Relaxed structures from a DFT study of interstitial H in amorphous InGaZnO4

They can include metastable forms and reference structures, such as a clean host or a free molecule. Learned potentials proposed many of the starting structures, and made any amorphous part.

A periodic cell (Ga24HIn24O96Zn24, charge -1), relaxed in r2SCAN:
169
Lattice="12.855 0 0 0 12.855 0 0 0 12.855" pbc="T T T"
O 5.265 7.537 0.189
O 11.274 8.613 0.308
O 8.212 7.384 0.415
O 0.871 7.67 0.37
In 2.886 7.816 0.438
O 3.011 9.901 0.452
Zn 4.739 10.742 0.842
In 7.959 11.486 0.939
O 0.777 4.003 1.047
O 0.206 10.929 1.01
Ga 5.883 0.729 1.147
Zn 11.213 10.414 1.108
Zn 7.956 3.41 1.161
Ga 6.629 8.499 1.279
Zn 0.71 0.453 1.49
Ga 10.306 1.035 1.469
In 11.619 4.154 1.498
In 4.957 5.764 1.474
O 11.126 6.088 1.459
O 9.877 2.859 1.721
Zn 12.39 7.449 1.722
Zn 2.384 3.189 1.754
O 4.42 1.681 1.862
Zn 9.363 6.662 1.878
O 6.571 4.563 1.952
O 8.06 9.603 1.987
O 7.053 1.916 2.081
O 6.289 12.067 2.14
O 2.248 12.22 2.101
O 3.381 6.93 2.226
O 5.302 9.514 2.302
O 11.843 0.579 2.364
O 9.132 12.756 2.363
O 3.716 4.298 2.763
O 6.282 7.096 2.778
In 1.316 10.49 2.773
O 1.57 1.861 2.992
O 10.573 10.479 2.978
In 5.548 3.048 3.109
O 8.864 5.21 3.241
O 0.303 8.472 3.196
In 3.294 0.661 3.336
O 9.959 7.756 3.437
Ga 9.127 9.377 3.443
Zn 4.552 8.129 3.493
Zn 7.885 0.828 3.572
O 11.694 3.856 3.626
Ga 7.094 5.671 3.703
O 2.733 9.327 3.732
In 6.157 10.814 3.779
Zn 10.86 12.317 3.812
Zn 9.83 3.062 3.874
O 1.292 5.943 4.018
Ga 3.091 5.38 4.139
Zn 11.78 9.412 4.136
Ga 1.766 7.818 4.328
O 12.81 11.175 4.332
In 12.842 1.845 4.374
O 4.333 12.022 4.424
O 4.479 1.944 4.621
O 8.181 2.432 4.615
O 10.838 1.363 4.684
O 6.025 4.489 4.667
Ga 12.79 4.907 4.69
O 7.987 9.896 4.79
In 9.78 6.203 4.883
O 3.57 7.027 4.909
O 7 12.527 4.953
Zn 3.609 10.367 5.132
O 5.306 9.411 5.161
O 7.761 6.783 5.298
O 0.638 3.486 5.6
O 11.706 5.984 5.732
O 10.834 8.972 5.74
In 5.28 0.448 5.87
O 0.809 0.602 5.896
Zn 4.824 3.52 5.89
O 3.244 4.544 5.852
O 10.027 11.895 5.876
O 1.174 8.284 6.045
Ga 0.639 11.662 5.984
Zn 8.149 11.49 6.082
In 6.939 8.55 6.151
O 9.105 4.726 6.301
O 2.255 10.892 6.31
Zn 12.229 7.826 6.423
Zn 10.457 0.938 6.539
In 7.851 2.944 6.589
Ga 10.726 10.467 6.787
Ga 1.899 3.812 6.927
O 5.752 2.264 7.005
Ga 7.783 5.816 7.119
In 3.967 6.692 7.203
O 6.105 6.945 7.329
Ga 2.04 9.338 7.319
O 8.671 1.162 7.401
O 12.394 10.956 7.37
O 7.18 10.326 7.49
O 11.743 1.82 7.674
Zn 11.962 5.439 7.737
O 4.672 12.624 7.734
Zn 0.81 1.231 7.785
O 2.546 2.321 7.77
O 3.842 8.961 7.793
O 0.982 4.972 7.997
O 8.492 7.236 8.118
O 7.295 4.3 8.162
O 11.806 7.342 8.21
O 9.852 10.036 8.327
In 5.139 10.66 8.309
In 4.417 1.827 8.65
H 0.448 7.758 8.717
O 1.456 7.781 8.789
O 1.713 10.308 8.864
In 10.1 8.015 9.15
Ga 8.533 1.069 9.219
Ga 11.323 2.73 9.176
Zn 6.864 7.33 9.212
Ga 8.3 10.617 9.192
O 1.054 0.028 9.277
O 11.153 4.573 9.252
In 12.626 10.585 9.54
Zn 2.71 11.999 9.646
O 6.865 1.593 9.836
In 1.648 5.939 9.771
O 9.692 2.283 9.934
O 6.609 11.2 9.865
O 9.054 12.265 9.93
O 4.772 3.443 10.01
In 2.964 8.955 10.035
In 6.847 3.785 10.152
O 5.399 8.177 10.159
O 4.073 10.696 10.17
O 12.703 2.253 10.284
O 4.036 0.684 10.389
O 8.312 9.103 10.373
O 11.379 9.077 10.508
O 6.662 5.898 10.646
Ga 0.291 0.522 10.933
O 2.018 4.288 10.871
Ga 11.219 5.468 10.893
O 12.742 6.494 10.914
O 11.852 12.03 10.854
O 9.802 6.668 10.99
In 5.987 12.831 10.996
Zn 6.261 9.604 11.059
O 3.121 7.172 11.151
O 1.03 9.567 11.242
Ga 3.671 3.763 11.443
Ga 5.043 6.705 11.36
Ga 10.143 12.293 11.448
O 1.925 12.29 11.7
Zn 9.767 2.775 11.813
Ga 12.635 8.206 11.781
Zn 8.181 5.911 11.926
In 0.578 3.255 11.983
O 8.126 3.902 12.045
Ga 3.232 0.676 12.137
O 11.293 4.046 12.117
In 9.514 8.713 12.075
O 4.548 5.087 12.346
O 10.121 0.953 12.491
O 7.199 0.317 12.639
O 2.944 2.441 12.552
Ga 1.532 10.721 12.595
O 9.694 10.917 12.648
O 0.339 1.271 12.653
O 6.513 10.073 12.836
O 4.644 12.573 12.816

A periodic cell (Ga24HIn24O96Zn24, charge -1), relaxed in HSE06:
169
Lattice="12.855 0 0 0 12.855 0 0 0 12.855" pbc="T T T"
O 5.331 7.524 0.149
O 11.229 8.618 0.249
O 0.854 7.77 0.315
O 3.092 9.933 0.321
O 8.22 7.358 0.419
In 2.866 7.865 0.358
Zn 4.776 10.771 0.861
In 7.925 11.469 0.91
O 0.204 10.847 0.988
Ga 5.883 0.73 1.14
O 0.719 4.039 1.064
Zn 11.184 10.416 1.073
Zn 7.937 3.386 1.198
Ga 6.628 8.483 1.232
Ga 10.238 0.97 1.448
In 4.946 5.771 1.414
Zn 0.654 0.51 1.508
In 11.564 4.145 1.5
O 11.128 6.083 1.525
O 9.881 2.812 1.747
Zn 12.409 7.447 1.659
O 4.405 1.676 1.81
O 6.489 4.522 1.925
Zn 9.363 6.683 1.904
O 8.069 9.579 1.916
O 3.355 6.91 2.049
O 7.015 1.899 2.136
Zn 2.149 3.459 2.11
O 6.192 12.005 2.071
O 2.156 12.233 2.1
O 11.754 0.41 2.27
O 5.325 9.48 2.294
O 9.039 12.723 2.335
O 6.244 7.052 2.761
In 1.208 10.514 2.794
O 3.669 4.338 2.901
O 10.555 10.453 2.959
O 1.519 1.868 3.056
In 5.469 3.044 3.076
O 8.804 5.247 3.214
O 0.265 8.441 3.194
In 3.277 0.665 3.252
Zn 4.485 8.09 3.362
Ga 9.085 9.385 3.408
O 9.925 7.771 3.489
Zn 7.874 0.817 3.596
O 11.724 3.829 3.636
O 2.673 9.353 3.617
Ga 7.047 5.654 3.706
In 6.112 10.817 3.764
Zn 10.95 12.265 3.822
Zn 9.961 2.925 3.902
O 1.286 5.901 4.041
Zn 11.71 9.333 4.109
Ga 3.092 5.398 4.318
Ga 1.763 7.82 4.293
O 12.765 11.165 4.377
O 4.278 12.034 4.356
In 0.092 1.845 4.565
O 4.421 1.931 4.595
O 10.985 1.285 4.709
O 8.335 2.345 4.67
O 6.089 4.38 4.666
Ga 12.764 4.913 4.711
O 7.929 9.882 4.739
O 3.528 7.104 4.762
In 9.716 6.175 4.881
O 6.942 12.509 4.942
Zn 3.549 10.359 5.022
O 5.273 9.501 5.192
O 7.704 6.77 5.319
O 0.679 3.537 5.657
O 11.651 5.968 5.73
In 5.206 0.418 5.826
O 10.847 8.989 5.769
Zn 4.827 3.495 5.874
O 9.975 11.89 5.888
O 0.923 0.548 5.969
O 3.301 4.587 5.99
O 1.173 8.259 6.015
Ga 0.656 11.617 6.017
In 6.848 8.536 6.091
Zn 8.105 11.443 6.051
O 9.07 4.728 6.301
O 2.247 10.794 6.281
Zn 12.228 7.808 6.388
Zn 10.453 0.927 6.554
In 7.839 2.956 6.565
Ga 10.715 10.486 6.791
O 5.739 2.201 6.973
Ga 1.929 3.86 7.006
Ga 7.809 5.829 7.189
Ga 2.08 9.248 7.31
O 8.701 1.226 7.418
O 12.367 11.003 7.388
O 6.234 7.029 7.451
O 7.145 10.281 7.477
O 11.779 1.829 7.669
O 4.625 12.564 7.68
Zn 0.834 1.219 7.844
O 2.545 2.342 7.822
Zn 11.955 5.454 7.754
O 3.866 8.923 7.846
In 4.228 6.689 7.937
O 0.986 5.011 8.036
O 7.25 4.28 8.137
O 8.671 7.105 8.205
O 11.874 7.359 8.199
O 9.805 10.041 8.295
In 5.138 10.629 8.265
In 4.427 1.815 8.614
H 0.414 7.76 8.657
O 1.431 7.837 8.77
O 1.768 10.35 8.81
Ga 8.59 1.088 9.221
Ga 11.396 2.733 9.19
In 10.2 8.071 9.151
Ga 8.272 10.589 9.199
O 11.187 4.568 9.274
O 1.03 12.829 9.311
Zn 7.165 7.459 9.392
In 12.692 10.699 9.517
Zn 2.755 12.003 9.617
In 1.651 6 9.773
O 6.594 11.208 9.842
O 6.937 1.628 9.857
O 9.788 2.243 9.948
O 9.028 12.256 9.923
O 4.792 3.409 9.976
In 6.85 3.802 10.142
O 5.48 8.121 10.12
In 2.831 9.012 10.083
O 4.118 10.613 10.186
O 4.096 0.609 10.295
O 12.804 2.273 10.273
O 8.373 9.037 10.314
O 11.457 9.167 10.436
O 6.739 5.877 10.657
O 2.014 4.401 10.923
Ga 11.258 5.48 10.907
O 12.745 6.555 10.893
O 11.84 12.073 10.857
In 6.071 0.018 10.974
Ga 0.292 0.541 10.97
O 9.849 6.68 11.025
O 3.143 7.244 11.146
Zn 5.861 9.743 11.056
O 1.042 9.652 11.227
Ga 5.102 6.71 11.33
Ga 3.671 3.791 11.378
Ga 10.126 12.288 11.432
Ga 12.608 8.282 11.736
O 1.931 12.335 11.705
Zn 9.799 2.776 11.814
Zn 8.243 5.865 11.945
Ga 3.284 0.687 12.049
In 0.663 3.25 12.008
O 8.15 3.871 12.075
O 11.332 4.052 12.124
In 9.443 8.696 12.088
O 4.578 5.097 12.275
O 2.914 2.421 12.354
O 10.073 0.938 12.478
Ga 1.565 10.768 12.616
O 9.66 10.908 12.617
O 7.213 0.332 12.653
O 0.286 1.306 12.673
O 4.684 12.609 12.744
O 6.503 10.063 12.781
